Relaxed crystal structures

CuGa2VN4 (P-3m1), relaxed in r2SCAN:
{"group": "P-3m1", "cell": {"a": 3.064, "c": 10.947}, "sites": [["Cu", "1a", 0, 0, 0], ["Ga", "2d", "1/3", "2/3", 0.2291], ["V", "1b", 0, 0, 0.5], ["N", "2c", 0, 0, 0.1703], ["N", "2d", "1/3", "2/3", 0.4085]]}

CuGa2VN4 (Pmn21), relaxed in r2SCAN:
{"group": "Pmn2_1", "cell": {"a": 6.322, "b": 5.475, "c": 5.194}, "sites": [["Ga", "4b", 0.2514, 0.3332, 0], ["Cu", "2a", 0, 0.8453, 0.0091], ["V", "2a", 0, 0.1704, 0.4983], ["N", "4b", 0.2313, 0.3317, 0.3744], ["N", "2a", 0, 0.8484, 0.397], ["N", "2a", 0, 0.1953, 0.8465]]}

CuGa2VN4 (Pc), relaxed in r2SCAN:
{"group": "Pn", "cell": {"a": 6.325, "b": 5.461, "c": 5.2, "beta": 89.63}, "sites": [["Ga", "2a", 0.25, 0.3321, 0], ["Cu", "2a", 0.7497, 0.3317, 0.0114], ["Ga", "2a", -0.0006, 0.8358, -0.0003], ["V", "2a", 0.5025, 0.8318, 0.0001], ["N", "2a", 0.2413, 0.3151, 0.3742], ["N", "2a", 0.7576, 0.3312, 0.3991], ["N", "2a", 0.989, 0.8578, 0.3746], ["N", "2a", 0.5115, 0.8381, 0.3481]]}

CuGa2VN4 (Pm), relaxed in r2SCAN:
{"group": "Pm", "cell": {"a": 5.225, "b": 3.023, "c": 60.494, "beta": 90.42}, "sites": [["Ga", "1a", 0.02, 0, 0.004], ["N", "1a", 0.3616, 0, -0.0008], ["Ga", "1b", 0.4851, 0.5, 0.0141], ["N", "1b", 0.857, 0.5, 0.0158], ["Ga", "1b", -0.0064, 0.5, 0.0468], ["N", "1b", 0.3637, 0.5, 0.0457], ["Ga", "1a", 0.4896, 0, 0.0617], ["N", "1a", 0.8631, 0, 0.0624], ["Ga", "1a", -0.0051, 0, 0.0925], ["N", "1a", 0.3667, 0, 0.0921], ["Ga", "1b", 0.4953, 0.5, 0.1082], ["N", "1b", 0.8679, 0.5, 0.1087], ["Ga", "1b", -0.0014, 0.5, 0.1387], ["N", "1b", 0.3708, 0.5, 0.1384], ["Ga", "1a", 0.4999, 0, 0.1545], ["N", "1a", 0.8723, 0, 0.155], ["Ga", "1a", 0.0027, 0, 0.185], ["N", "1a", 0.375, 0, 0.1847], ["Ga", "1b", 0.5042, 0.5, 0.2008], ["N", "1b", 0.8766, 0.5, 0.2012], ["Ga", "1b", 0.007, 0.5, 0.2313], ["N", "1b", 0.3793, 0.5, 0.231], ["Ga", "1a", 0.5085, 0, 0.2471], ["N", "1a", 0.8809, 0, 0.2475], ["Ga", "1a", 0.0113, 0, 0.2775], ["N", "1a", 0.3836, 0, 0.2772], ["Ga", "1b", 0.5128, 0.5, 0.2934], ["N", "1b", 0.8852, 0.5, 0.2938], ["Ga", "1b", 0.0154, 0.5, 0.3239], ["N", "1b", 0.3878, 0.5, 0.3235], ["Ga", "1a", 0.5174, 0, 0.3396], ["N", "1a", 0.8895, 0, 0.3401], ["Ga", "1a", 0.0191, 0, 0.3702], ["N", "1a", 0.3917, 0, 0.3698], ["Ga", "1b", 0.523, 0.5, 0.3857], ["N", "1b", 0.8938, 0.5, 0.3864], ["Ga", "1b", 0.0213, 0.5, 0.417], ["N", "1b", 0.3919, 0.5, 0.416], ["Ga", "1a", 0.5298, 0, 0.4313], ["N", "1a", 0.8931, 0, 0.432], ["Cu", "1a", 0.8702, 0, 0.4642], ["Cu", "1a", 0.3593, 0, 0.4689], ["Cu", "1b", 0.1045, 0.5, 0.4909], ["Cu", "1b", 0.6242, 0.5, 0.4901], ["Cu", "1a", 0.8641, 0, 0.5147], ["Cu", "1a", 0.3674, 0, 0.5141], ["Cu", "1b", 0.121, 0.5, 0.5378], ["Cu", "1b", 0.6145, 0.5, 0.5379], ["Cu", "1a", 0.8697, 0, 0.563], ["Cu", "1a", 0.3701, 0, 0.5635], ["N", "1b", -0.1287, 0.5, 0.5827], ["N", "1b", 0.3714, 0.5, 0.5828], ["V", "1b", 0.123, 0.5, 0.6048], ["V", "1b", 0.6235, 0.5, 0.6048], ["N", "1a", -0.1257, 0, 0.6178], ["N", "1a", 0.3744, 0, 0.6178], ["V", "1a", 0.1266, 0, 0.6433], ["V", "1a", 0.6265, 0, 0.6433], ["N", "1b", -0.1224, 0.5, 0.6556], ["N", "1b", 0.3776, 0.5, 0.6556], ["V", "1b", 0.1298, 0.5, 0.6812], ["V", "1b", 0.6298, 0.5, 0.6812], ["N", "1a", -0.1191, 0, 0.6935], ["N", "1a", 0.3808, 0, 0.6935], ["V", "1a", 0.1331, 0, 0.7191], ["V", "1a", 0.6331, 0, 0.7191], ["N", "1b", -0.1158, 0.5, 0.7311], ["N", "1b", 0.384, 0.5, 0.7311], ["V", "1b", 0.1364, 0.5, 0.7578], ["V", "1b", 0.6365, 0.5, 0.7577], ["N", "1a", -0.1131, 0, 0.7664], ["N", "1a", 0.3875, 0, 0.7665], ["N", "1b", 0.1982, 0.5, 0.8158], ["N", "1b", 0.3149, 0.5, 0.8309], ["N", "1a", 0.7751, 0, 0.8776], ["N", "1a", -0.1849, 0, 0.8599], ["N", "1b", 0.2689, 0.5, 0.9035], ["N", "1b", 0.2241, 0.5, 0.9211], ["N", "1a", 0.7373, 0, 0.9482], ["N", "1a", -0.1913, 0, 0.9652]]}

CuVN2 (Pna21), relaxed in r2SCAN:
{"group": "Pna2_1", "cell": {"a": 5.303, "b": 6.238, "c": 5.254}, "sites": [["V", "4a", 0.0821, 0.1189, 0], ["Cu", "4a", 0.0954, 0.6343, 0.0273], ["N", "4a", 0.0659, 0.1106, 0.3501], ["N", "4a", 0.0854, 0.6377, 0.4075]]}

LiGa2VN4 (Pmn21), relaxed in r2SCAN:
{"group": "Pmn2_1", "cell": {"a": 6.419, "b": 5.463, "c": 5.115}, "sites": [["Ga", "4b", 0.253, 0.3297, 0], ["Li", "2a", 0, 0.8406, -0.0084], ["V", "2a", 0, 0.1753, 0.5002], ["N", "4b", 0.2264, 0.3335, 0.3791], ["N", "2a", 0, 0.8537, 0.4042], ["N", "2a", 0, 0.1981, 0.8512]]}

CuGa2VN4 (Pc), relaxed in r2SCAN:
{"group": "Pn", "cell": {"a": 6.33, "b": 27.089, "c": 5.199, "beta": 89.99}, "sites": [["V", "2a", 0.122, 0.7707, 0], ["Cu", "2a", 0.6241, 0.7776, 0.0127], ["N", "2a", 0.1239, 0.767, 0.3496], ["N", "2a", 0.6247, 0.7713, 0.3955], ["V", "2a", 0.3734, 0.8687, -0.0256], ["Cu", "2a", 0.863, 0.8713, -0.0011], ["N", "2a", 0.3889, 0.8672, 0.3279], ["N", "2a", 0.8579, 0.8698, 0.3822], ["V", "2a", 0.115, 0.9672, -0.0249], ["Cu", "2a", 0.628, 0.969, 0.0003], ["N", "2a", 0.1044, 0.9642, 0.3276], ["N", "2a", 0.6346, 0.9676, 0.3837], ["V", "2a", 0.3764, 0.0649, -0.0247], ["Cu", "2a", 0.8608, 0.0658, 0.0017], ["N", "2a", 0.3859, 0.0617, 0.3279], ["N", "2a", 0.8556, 0.0659, 0.3851], ["V", "2a", 0.1159, 0.1621, -0.0262], ["Cu", "2a", 0.6326, 0.1607, 0.0021], ["N", "2a", 0.1043, 0.1587, 0.3257], ["N", "2a", 0.632, 0.1655, 0.3865], ["Ga", "2a", 0.3749, 0.2626, 0.0034], ["Ga", "2a", 0.8727, 0.2627, 0.0038], ["N", "2a", 0.388, 0.2619, 0.3786], ["N", "2a", 0.8542, 0.2624, 0.38], ["Ga", "2a", 0.1233, 0.3644, 0.0079], ["Ga", "2a", 0.6231, 0.3643, 0.0086], ["N", "2a", 0.1229, 0.3635, 0.384], ["N", "2a", 0.6226, 0.3647, 0.3841], ["Ga", "2a", 0.3733, 0.4662, 0.0084], ["Ga", "2a", 0.8727, 0.4662, 0.0084], ["N", "2a", 0.3724, 0.4661, 0.3843], ["N", "2a", 0.8735, 0.466, 0.3843], ["Ga", "2a", 0.1228, 0.5679, 0.0084], ["Ga", "2a", 0.623, 0.5683, 0.0084], ["N", "2a", 0.123, 0.5679, 0.3842], ["N", "2a", 0.6231, 0.5678, 0.3843], ["Ga", "2a", 0.3718, 0.6701, 0.0088], ["Ga", "2a", 0.8737, 0.6704, 0.008], ["N", "2a", 0.3744, 0.6694, 0.3839], ["N", "2a", 0.8722, 0.6694, 0.3833]]}

CuGa2VN4 (P2221), relaxed in r2SCAN:
{"group": "P222_1", "cell": {"a": 4.488, "b": 44.24, "c": 4.482}, "sites": [["Cu", "2c", 0, 0.0245, 0.25], ["V", "2d", 0.5, 0.9755, 0.25], ["Cu", "2d", 0.5, 0.0735, 0.25], ["V", "2c", 0, 0.9265, 0.25], ["Cu", "2d", 0.5, 0.8776, 0.25], ["V", "2c", 0, 0.1224, 0.25], ["Cu", "2c", 0, 0.8288, 0.25], ["V", "2d", 0.5, 0.1716, 0.25], ["Cu", "2c", 0, 0.2188, 0.25], ["V", "2d", 0.5, 0.7797, 0.25], ["Ga", "2d", 0.5, 0.2703, 0.25], ["Ga", "2c", 0, 0.7294, 0.25], ["Ga", "2c", 0, 0.3217, 0.25], ["Ga", "2d", 0.5, 0.6787, 0.25], ["Ga", "2d", 0.5, 0.3725, 0.25], ["Ga", "2c", 0, 0.6275, 0.25], ["Ga", "2c", 0, 0.4235, 0.25], ["Ga", "2d", 0.5, 0.5765, 0.25], ["Ga", "2d", 0.5, 0.4745, 0.25], ["Ga", "2c", 0, 0.5255, 0.25], ["N", "2a", 0.2876, 0, 0], ["N", "4e", 0.25, 0.049, 0.5375], ["N", "4e", 0.2123, 0.098, 0], ["N", "4e", 0.2506, 0.147, 0.4615], ["N", "4e", 0.2871, 0.1959, -0.0038], ["N", "4e", 0.2657, 0.2453, 0.5193], ["N", "4e", 0.2479, 0.296, 0.0031], ["N", "4e", 0.2506, 0.347, 0.5008], ["N", "4e", 0.2499, 0.398, 0.0002], ["N", "4e", 0.25, 0.449, 0.5001], ["N", "2b", 0.25, 0.5, 0]]}

CuVN2 (I-42d), relaxed in r2SCAN:
{"group": "I-42d", "cell": {"a": 4.466, "c": 8.715}, "sites": [["Cu", "4a", 0, 0, 0], ["V", "4b", 0, 0, 0.5], ["N", "8d", 0.2872, 0.25, 0.125]]}

CuGa2VN4 (I-42m), relaxed in r2SCAN:
{"group": "I-42m", "cell": {"a": 4.483, "c": 8.888}, "sites": [["Cu", "2a", 0, 0, 0], ["V", "2b", 0, 0, 0.5], ["Ga", "4d", 0, 0.5, 0.25], ["N", "8i", 0.2709, 0.2709, 0.1247]]}

CuGa2VN4 (P2221), relaxed in r2SCAN:
{"group": "P222_1", "cell": {"a": 4.477, "b": 17.703, "c": 4.491}, "sites": [["Cu", "2c", 0, 0.0607, 0.25], ["Cu", "2d", 0.5, 0.1797, 0.25], ["Ga", "2c", 0, 0.309, 0.25], ["Ga", "2c", 0, 0.5643, 0.25], ["Ga", "2d", 0.5, 0.4368, 0.25], ["Ga", "2d", 0.5, 0.6918, 0.25], ["V", "2c", 0, 0.8166, 0.25], ["V", "2d", 0.5, 0.9383, 0.25], ["N", "2a", 0.2894, 0, 0], ["N", "2b", 0.2483, 0.5, 0], ["N", "4e", 0.2308, 0.2458, 0.9844], ["N", "4e", 0.2462, 0.1223, 0.5374], ["N", "4e", 0.2533, 0.3727, 0.4981]]}
